Relaxed point defects in TmTaO4 (P2/c)

Each is one defect in a periodic cell, named by the atoms that it adds and removes. Nearby atoms may have rearranged, and its site needn't be the most stable one. Unless it was free, the lattice is the bulk crystal's, which may come from another functional.

One interstitial H atom (HO32Ta8Tm8, net moment 1 μB), relaxed in r2SCAN with the lattice free:
49
Lattice="4.4772 5.4277 5.2085 4.5116 -5.437 5.1891 10.0805 21.6981 0.0184" pbc="T T T"
Ta 2.274 1.681 1.241
Tm 4.947 9.463 1.295
Ta 7.429 12.498 1.314
O 3.566 5.885 2.107
O 8.601 16.711 2.11
O 3.382 3.094 2.604
O 6.107 7.751 2.58
O 8.406 13.923 2.605
O 11.147 18.642 2.595
O 5.959 4.961 3.092
O 11.008 15.867 3.129
Tm 4.607 6.657 3.912
Ta 7.17 9.192 3.912
Tm 9.686 12.11 3.896
Tm 9.647 17.542 3.904
Ta 12.18 20.043 3.915
Tm 4.639 1.267 3.962
O 8.356 4.935 4.699
O 8.341 10.41 4.703
O 13.365 15.812 4.711
O 13.39 21.254 4.67
O 5.85 -2.335 5.192
O 5.825 3.037 5.176
O 8.232 7.799 5.233
O 10.904 8.486 5.189
O 8.169 13.193 5.227
O 10.879 13.879 5.178
O 13.228 18.618 5.22
O 13.206 24.059 5.244
O 5.691 0.437 5.716
O 5.635 5.809 5.702
O 10.739 11.274 5.69
O 10.663 16.739 5.746
Ta 6.88 1.643 6.507
Tm 9.374 9.573 6.494
Ta 11.919 12.47 6.503
Tm 14.435 14.991 6.497
Tm 14.433 20.439 6.541
H 9.057 6.358 6.639
O 8.34 5.952 7.171
O 13.094 16.718 7.312
O 7.904 3.084 7.796
O 10.576 7.752 7.781
O 12.953 13.897 7.823
O 15.523 18.729 7.766
O 10.478 4.927 8.302
O 15.548 15.841 8.284
Ta 11.623 9.194 9.101
Ta 16.665 20.042 9.081
